Relaxed surfaces of Ir3Ge (I4/mcm)

Miller indices refer to the conventional cell with roughly a = 5.3 Å, c = 8.0 Å. A slab's termination, or an adsorbate's site, needn't be the most stable one. Unless it was free, the lattice is the bulk crystal's, which may come from another functional.

A (101) slab (6 Ge and 18 Ir atoms), relaxed in r2SCAN:
24
Lattice="5.283 0 0 -2.6415 4.8696 0 0 0 25.9721" pbc="T T F"
Ge 0.199 3.21 7.22
Ir 4.339 1.013 7.36
Ir 2.66 3.127 7.53
Ir 1.634 0.503 7.728
Ir 0.995 4.336 9.381
Ge 2.645 1.721 9.661
Ir 0.019 1.789 9.664
Ir -1.64 3.997 9.935
Ir 1.669 2.915 11.602
Ge -0.011 0.315 11.85
Ir 2.642 0.299 11.86
Ir -0.98 2.565 12.161
Ir 0.98 1.442 13.811
Ge 0.011 3.693 14.122
Ir 2.641 3.709 14.112
Ir 3.614 1.093 14.37
Ir 1.64 0.011 16.037
Ir -0.019 2.219 16.308
Ge 2.638 2.287 16.311
Ir 1.646 4.541 16.591
Ir -1.634 3.505 18.244
Ir 2.623 0.88 18.443
Ir 0.945 2.994 18.612
Ge -0.199 0.798 18.752

A (001) slab (6 Ge and 18 Ir atoms), relaxed in r2SCAN with the first 8 atoms held:
24
Lattice="5.283 0 0 0 5.283 0 0 0 24.5473" pbc="T T F"
Ir 0 0 11.251
Ge 2.642 0 11.251
Ge 0 2.642 11.251
Ir 2.642 2.642 11.251
Ir 1.652 0.99 13.296
Ir 4.294 1.652 13.296
Ir 0.99 3.631 13.296
Ir 3.631 4.294 13.296
Ge 2.642 0 7.105
Ge 0 2.642 7.105
Ir 0 0 7.273
Ir 2.642 2.642 7.273
Ir 3.638 0.997 9.217
Ir 0.997 1.645 9.217
Ir 4.286 3.638 9.217
Ir 1.645 4.286 9.217
Ir 0 0 15.329
Ge 2.642 0 15.314
Ge 0 2.642 15.314
Ir 2.642 2.642 15.329
Ir 3.606 0.964 17.302
Ir 0.964 1.677 17.302
Ir 4.319 3.606 17.302
Ir 1.677 4.319 17.302

A (103) slab (10 Ge and 30 Ir atoms), relaxed in r2SCAN:
40
Lattice="5.283 0 0 -2.6415 8.9182 0 0 0 25.5292" pbc="T T F"
Ge 0.219 8.104 7.271
Ir 3.552 3.777 7.514
Ir 2.781 7.912 7.616
Ir 0.867 3.331 7.76
Ge 2.009 5.645 8.101
Ir 4.387 1.376 8.156
Ir -0.448 5.871 8.318
Ir 1.752 0.971 8.596
Ir 0.989 8.064 9.664
Ir 2.596 3.336 9.814
Ge -0.197 3.145 9.865
Ir -1.641 7.512 10.03
Ir 1.639 5.698 10.676
Ge 2.595 1.001 10.9
Ir 0.007 0.945 10.967
Ir -1 5.152 11.025
Ir 0.973 3.357 12.024
Ge 2.584 7.427 12.235
Ir 0.005 7.503 12.194
Ir 3.616 2.782 12.335
Ir 1.667 0.971 13.194
Ge 0.057 5.244 13.294
Ir 2.636 5.168 13.335
Ir 4.31 0.396 13.505
Ir -1.642 7.519 14.504
Ir -0.007 2.809 14.562
Ge 2.688 2.752 14.629
Ir 1.002 6.973 14.853
Ir -1 5.159 15.499
Ir 2.687 0.417 15.715
Ge 0.197 0.608 15.665
Ir 1.652 4.608 15.865
Ir 3.531 2.782 16.933
Ir 3.089 6.8 17.211
Ir 0.896 2.377 17.373
Ge 0.633 7.026 17.428
Ir 4.416 0.423 17.77
Ir -0.139 4.76 17.913
Ir -0.91 8.894 18.015
Ge 2.422 4.567 18.258

A (112) slab (8 Ge and 24 Ir atoms), relaxed in r2SCAN:
32
Lattice="5.5399 0 0 0 7.4713 0 0 0 25.3543" pbc="T T F"
Ge 2.656 1.868 7.49
Ir 5.37 5.603 7.845
Ir 4.371 0.417 8.609
Ir 4.371 3.319 8.609
Ir 1.587 3.815 8.579
Ir 1.587 7.392 8.579
Ir 3.321 5.603 9.509
Ge 0.419 1.868 9.732
Ge 0.154 5.603 10.201
Ir 2.796 1.868 10.308
Ir 4.553 0.037 11.323
Ir 4.553 3.698 11.323
Ir 1.8 4.188 11.311
Ir 1.8 7.019 11.311
Ir 0.771 1.868 12.239
Ge 3.354 5.603 12.591
Ge 3.189 1.868 12.764
Ir 0.232 5.603 13.115
Ir 4.744 0.452 14.043
Ir 4.744 3.283 14.043
Ir 1.991 3.773 14.032
Ir 1.991 7.434 14.032
Ir 3.748 5.603 15.046
Ge 0.85 1.868 15.154
Ge 0.585 5.603 15.622
Ir 3.223 1.868 15.845
Ir 2.173 4.153 16.746
Ir 2.173 7.054 16.746
Ir 4.957 0.08 16.775
Ir 4.957 3.656 16.775
Ir 1.173 1.868 17.509
Ge 3.888 5.603 17.865
